Relaxed structures from a DFT study of interstitial Li at the coherent twin boundary on (111) in CdTe (F-43m)

They can include metastable forms and reference structures, such as a clean host or a free molecule. Learned potentials proposed many of the starting structures, and made any amorphous part.

A guest at one site (Cd120LiTe120, charge +1), relaxed in r2SCAN:
241
Lattice="13.9106 -8.0313 0 0 16.0625 0 0 0 37.8799" pbc="T T T"
Te 6.964 -4.021 2.822
Te 11.594 -4.016 2.825
Te 0 0 2.827
Te 4.636 -0.001 2.825
Te 9.274 0 2.804
Te 2.317 4.015 2.825
Te 6.947 4.011 2.822
Te 11.592 4.017 2.825
Te 0 8.041 2.822
Te 4.637 8.031 2.804
Te 9.275 8.03 2.825
Te 2.319 12.049 2.825
Cd 6.961 -1.34 3.742
Cd 11.591 -1.333 3.742
Cd 9.27 2.673 3.742
Cd 2.32 6.698 3.742
Cd 6.95 6.691 3.742
Cd 4.641 10.705 3.742
Cd 9.281 -5.358 3.766
Cd 2.319 -1.338 3.759
Cd 0 2.677 3.759
Cd 4.63 2.673 3.766
Cd 11.593 6.693 3.759
Cd 0 10.716 3.766
Te 9.286 -5.361 6.621
Te 2.32 -1.339 6.616
Te 6.969 -1.338 6.591
Te 11.585 -1.327 6.591
Te 0 2.678 6.616
Te 4.625 2.67 6.621
Te 9.268 2.665 6.591
Te 2.326 6.704 6.591
Te 6.942 6.694 6.591
Te 11.592 6.692 6.616
Te 0 10.722 6.621
Te 4.643 10.696 6.591
Cd 4.652 -2.686 7.494
Cd 9.28 -2.678 7.543
Cd 6.952 1.334 7.543
Cd 11.59 1.345 7.543
Cd 9.259 5.346 7.494
Cd 0 5.372 7.494
Cd 4.631 5.354 7.543
Cd 2.321 9.376 7.543
Cd 6.96 9.365 7.543
Cd 11.602 -6.698 7.56
Cd 2.31 1.333 7.56
Cd 0 13.396 7.56
Te 11.638 -6.719 10.441
Te 4.734 -2.733 10.357
Te 9.299 -2.691 10.396
Te 2.273 1.312 10.441
Te 6.931 1.324 10.396
Te 11.592 1.368 10.396
Te 4.612 5.34 10.396
Te 9.177 5.298 10.357
Te 0 5.466 10.357
Te 2.319 9.399 10.396
Te 6.98 9.355 10.396
Te 0 13.439 10.441
Cd 2.481 -1.432 11.289
Cd 0 2.865 11.289
Cd 11.43 6.599 11.289
Cd 9.286 -5.361 11.364
Cd 7.003 -1.337 11.366
Cd 11.568 -1.298 11.366
Cd 9.251 2.636 11.366
Cd 4.625 2.67 11.364
Cd 2.343 6.733 11.366
Cd 6.908 6.694 11.366
Cd 0 10.722 11.364
Cd 4.66 10.667 11.366
Li 0 0 12.292
Te 9.268 -5.35 14.192
Te 2.279 -1.315 14.156
Te 6.949 -1.336 14.196
Te 11.594 -1.345 14.195
Te 0 2.631 14.156
Te 4.643 2.681 14.192
Te 9.279 2.682 14.195
Te 2.317 6.686 14.196
Te 6.962 6.695 14.196
Te 11.633 6.716 14.156
Te 0 10.701 14.192
Te 4.632 10.713 14.195
Cd 11.587 -4.025 15.137
Cd 4.631 0.01 15.137
Cd 2.324 4.006 15.137
Cd 11.604 4.016 15.137
Cd 9.28 8.041 15.137
Cd 2.308 12.047 15.137
Cd 6.948 -4.011 15.156
Cd 9.274 0 15.155
Cd 6.963 4.02 15.156
Cd 0 8.023 15.156
Cd 4.637 8.031 15.155
Cd 0 0 15.335
Te 6.96 -4.018 17.983
Te 11.601 -4.014 17.968
Te 4.634 -0.008 17.968
Te 9.274 0 17.982
Te 2.31 4.017 17.968
Te 6.952 4.014 17.983
Te 11.587 4.023 17.968
Te 0 8.036 17.983
Te 4.637 8.031 17.982
Te 9.277 8.024 17.968
Te 2.324 12.054 17.968
Te 0 0 18.094
Cd 4.643 -2.68 18.941
Cd 9.279 -2.678 18.932
Cd 6.952 1.334 18.932
Cd 11.59 1.344 18.932
Cd 0 5.361 18.941
Cd 4.632 5.354 18.932
Cd 9.268 5.351 18.941
Cd 2.321 9.375 18.932
Cd 6.959 9.366 18.932
Cd 11.554 -6.67 18.961
Cd 2.357 1.361 18.962
Cd 0 13.341 18.961
Te 11.587 -6.69 21.785
Te 4.639 -2.678 21.768
Te 9.276 -2.678 21.763
Te 2.324 1.342 21.785
Te 6.953 1.337 21.763
Te 11.592 1.341 21.763
Te 0 5.356 21.768
Te 4.635 5.353 21.763
Te 9.272 5.353 21.768
Te 2.319 9.373 21.763
Te 6.958 9.369 21.763
Te 0 13.379 21.785
Cd 9.266 -5.35 22.73
Cd 2.323 -1.341 22.725
Cd 6.959 -1.339 22.718
Cd 11.591 -1.335 22.718
Cd 0 2.682 22.725
Cd 4.645 2.682 22.73
Cd 9.272 2.674 22.718
Cd 2.32 6.696 22.718
Cd 6.952 6.693 22.718
Cd 11.588 6.69 22.725
Cd 0 10.699 22.73
Cd 4.639 10.705 22.718
Te 9.271 -5.353 25.559
Te 2.319 -1.339 25.556
Te 6.956 -1.338 25.551
Te 11.592 -1.338 25.551
Te 0 2.677 25.556
Te 4.639 2.678 25.559
Te 9.273 2.676 25.551
Te 2.319 6.693 25.551
Te 6.954 6.693 25.551
Te 11.592 6.693 25.556
Te 0 10.706 25.559
Te 4.637 10.708 25.551
Cd 6.952 -4.014 26.509
Cd 11.592 -4.014 26.507
Cd 0 0 26.51
Cd 4.639 -0.001 26.507
Cd 9.274 0 26.507
Cd 2.319 4.018 26.507
Cd 6.958 4.018 26.509
Cd 11.59 4.014 26.507
Cd 0 8.027 26.509
Cd 4.637 8.031 26.507
Cd 9.272 8.03 26.507
Cd 2.32 12.046 26.507
Te 6.955 -4.015 29.349
Te 11.593 -4.015 29.348
Te 4.637 -0.001 29.348
Te 9.274 0 29.348
Te 2.318 4.016 29.348
Te 6.956 4.016 29.349
Te 11.592 4.016 29.348
Te 0 8.031 29.349
Te 4.637 8.031 29.348
Te 9.274 8.031 29.348
Te 2.319 12.047 29.348
Te 0 0 29.35
Cd 9.274 -5.354 30.291
Cd 2.319 -1.339 30.295
Cd 6.956 -1.338 30.294
Cd 11.592 -1.338 30.294
Cd 0 2.678 30.295
Cd 4.637 2.677 30.291
Cd 9.274 2.677 30.294
Cd 2.319 6.693 30.294
Cd 6.955 6.693 30.294
Cd 11.592 6.692 30.295
Cd 0 10.709 30.291
Cd 4.637 10.708 30.294
Te 9.276 -5.355 33.13
Te 2.319 -1.339 33.134
Te 6.956 -1.339 33.133
Te 11.593 -1.338 33.133
Te 0 2.678 33.134
Te 4.635 2.676 33.13
Te 9.273 2.677 33.133
Te 2.318 6.693 33.133
Te 6.955 6.692 33.133
Te 11.591 6.692 33.134
Te 0 10.71 33.13
Te 4.638 10.709 33.133
Cd 11.593 -6.693 34.074
Cd 4.638 -2.677 34.076
Cd 9.275 -2.679 34.07
Cd 2.318 1.338 34.074
Cd 6.954 1.339 34.07
Cd 11.593 1.34 34.07
Cd 0 5.355 34.076
Cd 4.636 5.353 34.07
Cd 9.273 5.354 34.076
Cd 2.318 9.372 34.07
Cd 6.957 9.37 34.07
Cd 0 13.386 34.074
Te 11.593 -6.693 36.919
Te 4.639 -2.678 36.921
Te 9.276 -2.68 36.914
Te 2.318 1.338 36.919
Te 6.952 1.338 36.914
Te 11.594 1.342 36.914
Te 0 5.357 36.921
Te 4.635 5.351 36.914
Te 9.272 5.353 36.921
Te 2.317 9.373 36.914
Te 6.959 9.369 36.914
Te 0 13.387 36.919
Cd 9.274 0 37.839
Cd 4.637 8.031 37.839
Cd 6.959 -4.018 37.854
Cd 11.594 -4.017 37.856
Cd 0 0 37.857
Cd 4.636 -0.001 37.856
Cd 2.317 4.015 37.856
Cd 6.952 4.014 37.854
Cd 11.593 4.017 37.856
Cd 0 8.036 37.854
Cd 9.276 8.031 37.856
Cd 2.319 12.049 37.856

A guest at one site (Cd120LiTe120, charge +1), relaxed in r2SCAN:
241
Lattice="13.9106 -8.0313 0 0 16.0625 0 0 0 37.8799" pbc="T T T"
Te 6.956 -4.01 2.819
Te 11.594 -4.01 2.824
Te 0.001 0.007 2.827
Te 4.637 0.007 2.827
Te 9.275 0.006 2.819
Te 2.319 4.021 2.827
Te 6.954 4.021 2.824
Te 11.592 4.021 2.819
Te 0 8.038 2.819
Te 4.638 8.038 2.819
Te 9.273 8.038 2.819
Te 2.319 12.055 2.824
Cd 11.59 6.697 3.75
Cd 9.274 -5.349 3.753
Cd 2.319 -1.332 3.759
Cd 6.958 -1.334 3.75
Cd 11.593 -1.332 3.753
Cd 0 2.683 3.759
Cd 4.637 2.683 3.759
Cd 9.275 2.683 3.753
Cd 2.319 6.702 3.75
Cd 6.956 6.7 3.753
Cd 0 10.714 3.753
Cd 4.638 10.714 3.753
Te 9.272 -5.348 6.602
Te 13.902 -5.343 6.616
Te 6.961 -1.335 6.599
Te 11.591 -1.331 6.601
Te 4.646 2.688 6.616
Te 9.277 2.684 6.602
Te 2.319 6.704 6.599
Te 6.957 6.701 6.602
Te 11.588 6.696 6.599
Te 0 10.712 6.602
Te 4.638 10.712 6.602
Te 2.319 14.72 6.616
Cd 4.65 -2.677 7.538
Cd 9.278 -2.673 7.543
Cd 2.319 1.345 7.475
Cd 6.968 1.337 7.538
Cd 11.593 1.345 7.545
Cd 0.001 5.374 7.538
Cd 4.637 5.374 7.538
Cd 9.271 5.358 7.543
Cd 13.898 5.354 7.538
Cd 2.319 9.38 7.543
Cd 6.956 9.376 7.545
Cd 11.581 9.368 7.538
Te 4.655 -2.682 10.394
Te 9.275 -2.672 10.397
Te 2.319 1.344 10.416
Te 6.974 1.334 10.394
Te 11.593 1.344 10.398
Te 13.893 5.349 10.394
Te 0 5.38 10.394
Te 4.637 5.38 10.394
Te 9.273 5.359 10.397
Te 2.319 9.376 10.397
Te 6.956 9.375 10.398
Te 11.574 9.365 10.394
Cd 9.265 -5.342 11.343
Cd 13.851 -5.314 11.301
Cd 6.964 -1.338 11.35
Cd 11.582 -1.328 11.343
Cd 4.698 2.717 11.301
Cd 9.284 2.689 11.343
Cd 2.319 6.707 11.35
Cd 6.966 6.703 11.343
Cd 11.585 6.694 11.35
Cd 0.001 10.703 11.343
Cd 4.637 10.702 11.343
Cd 2.319 14.66 11.301
Li 2.319 1.344 13.242
Te 2.319 -1.323 14.189
Te 6.978 -1.346 14.189
Te 11.607 -1.329 14.185
Te 0.009 2.678 14.189
Te 4.629 2.678 14.189
Te 9.27 2.668 14.185
Te 13.9 2.694 14.185
Te 2.319 6.724 14.189
Te 6.941 6.702 14.185
Te 11.57 6.685 14.189
Te 4.648 10.725 14.185
Te 9.279 10.699 14.185
Cd 6.97 -4.018 15.16
Cd 11.535 -3.977 15.174
Cd 4.698 -0.03 15.196
Cd 9.288 -0.003 15.16
Cd 11.578 4.013 15.16
Cd 2.319 4.091 15.196
Cd 7.014 4.055 15.174
Cd 9.26 8.029 15.16
Cd 13.85 8.001 15.196
Cd 0 8.053 15.16
Cd 4.637 8.053 15.16
Cd 2.319 11.985 15.174
Te 13.908 -8.027 18.006
Te 6.964 -4.013 17.988
Te 11.605 -4.017 17.991
Te 4.64 0.004 18.006
Te 9.281 0 17.988
Te 2.319 4.024 18.006
Te 6.943 4.014 17.991
Te 11.584 4.018 17.988
Te 0.002 8.046 17.988
Te 4.636 8.046 17.988
Te 9.267 8.031 17.988
Te 2.319 12.066 17.991
Cd 9.281 -2.676 18.947
Cd 9.267 5.356 18.947
Cd 2.319 9.383 18.947
Cd 4.651 -2.68 18.952
Cd 2.319 1.344 18.954
Cd 6.97 1.336 18.952
Cd 11.592 1.344 18.951
Cd 0 5.376 18.952
Cd 4.638 5.376 18.952
Cd 13.897 5.351 18.952
Cd 6.956 9.375 18.951
Cd 11.578 9.368 18.952
Te 11.591 -6.687 21.778
Te 4.638 -2.672 21.778
Te 9.277 -2.673 21.774
Te 2.319 1.344 21.779
Te 6.957 1.344 21.778
Te 11.592 1.344 21.778
Te 0 5.362 21.778
Te 4.637 5.362 21.778
Te 9.271 5.358 21.774
Te 2.318 9.379 21.774
Te 6.955 9.376 21.778
Te -0.001 13.39 21.778
Cd 9.273 -5.348 22.732
Cd 13.909 -5.347 22.729
Cd 2.318 -1.335 22.729
Cd 6.959 -1.335 22.729
Cd 11.591 -1.332 22.732
Cd 4.639 2.684 22.729
Cd 9.275 2.683 22.732
Cd 2.318 6.702 22.729
Cd 6.956 6.7 22.732
Cd 11.589 6.697 22.729
Cd 0 10.713 22.732
Cd 4.637 10.713 22.732
Te 9.274 -5.348 25.562
Te 2.318 -1.332 25.559
Te 6.956 -1.333 25.559
Te 11.592 -1.333 25.562
Te 0 2.683 25.559
Te 4.637 2.683 25.559
Te 9.273 2.683 25.562
Te 2.318 6.7 25.559
Te 6.955 6.699 25.562
Te 11.591 6.698 25.559
Te 0 10.715 25.562
Te 4.637 10.715 25.562
Cd 6.955 -4.009 26.515
Cd 11.592 -4.01 26.514
Cd -0.001 0.006 26.513
Cd 4.637 0.006 26.513
Cd 9.273 0.006 26.515
Cd 2.318 4.022 26.513
Cd 6.955 4.022 26.514
Cd 11.592 4.022 26.515
Cd 0 8.037 26.515
Cd 4.636 8.037 26.515
Cd 9.274 8.037 26.515
Cd 2.318 12.053 26.514
Te 6.956 -4.009 29.354
Te 11.593 -4.009 29.353
Te 0 0.006 29.352
Te 4.637 0.006 29.352
Te 9.274 0.006 29.354
Te 2.318 4.022 29.352
Te 6.955 4.022 29.354
Te 11.592 4.022 29.354
Te 0 8.038 29.354
Te 4.637 8.038 29.354
Te 9.274 8.037 29.354
Te 2.318 12.054 29.354
Cd 9.274 -5.348 30.299
Cd 2.319 -1.331 30.299
Cd 6.955 -1.332 30.3
Cd 11.593 -1.332 30.299
Cd 0.001 2.683 30.299
Cd 4.636 2.683 30.299
Cd 9.273 2.683 30.299
Cd 2.319 6.699 30.3
Cd 6.955 6.699 30.299
Cd 11.592 6.699 30.3
Cd 0 10.715 30.299
Cd 4.637 10.715 30.299
Te 9.275 -5.348 33.136
Te 2.319 -1.332 33.136
Te 6.956 -1.332 33.137
Te 11.593 -1.333 33.136
Te 0.001 2.683 33.136
Te 4.636 2.683 33.136
Te 9.273 2.683 33.136
Te 2.319 6.7 33.137
Te 6.955 6.699 33.136
Te 11.592 6.699 33.137
Te 0 10.716 33.136
Te 4.637 10.716 33.136
Cd 11.593 -6.686 34.078
Cd 4.637 -2.67 34.078
Cd 9.275 -2.671 34.077
Cd 2.319 1.345 34.078
Cd 6.955 1.345 34.078
Cd 11.592 1.345 34.075
Cd 0.001 5.36 34.078
Cd 4.637 5.36 34.078
Cd 9.273 5.36 34.077
Cd 2.319 9.377 34.077
Cd 6.955 9.376 34.075
Cd 0 13.393 34.078
Te 11.594 -6.687 36.92
Te 4.637 -2.67 36.92
Te 9.276 -2.672 36.919
Te 2.319 1.345 36.921
Te 6.954 1.344 36.92
Te 11.592 1.345 36.917
Te 0.001 5.36 36.92
Te 4.636 5.36 36.92
Te 9.272 5.359 36.919
Te 2.319 9.378 36.919
Te 6.956 9.376 36.917
Te 0 13.393 36.92
Cd 6.956 -4.01 37.853
Cd 11.594 -4.01 37.857
Cd 0.001 0.007 37.859
Cd 4.636 0.007 37.859
Cd 9.275 0.006 37.853
Cd 2.319 4.021 37.859
Cd 6.954 4.021 37.857
Cd 11.592 4.022 37.853
Cd 0 8.038 37.853
Cd 4.637 8.038 37.853
Cd 9.274 8.037 37.853
Cd 2.319 12.055 37.857
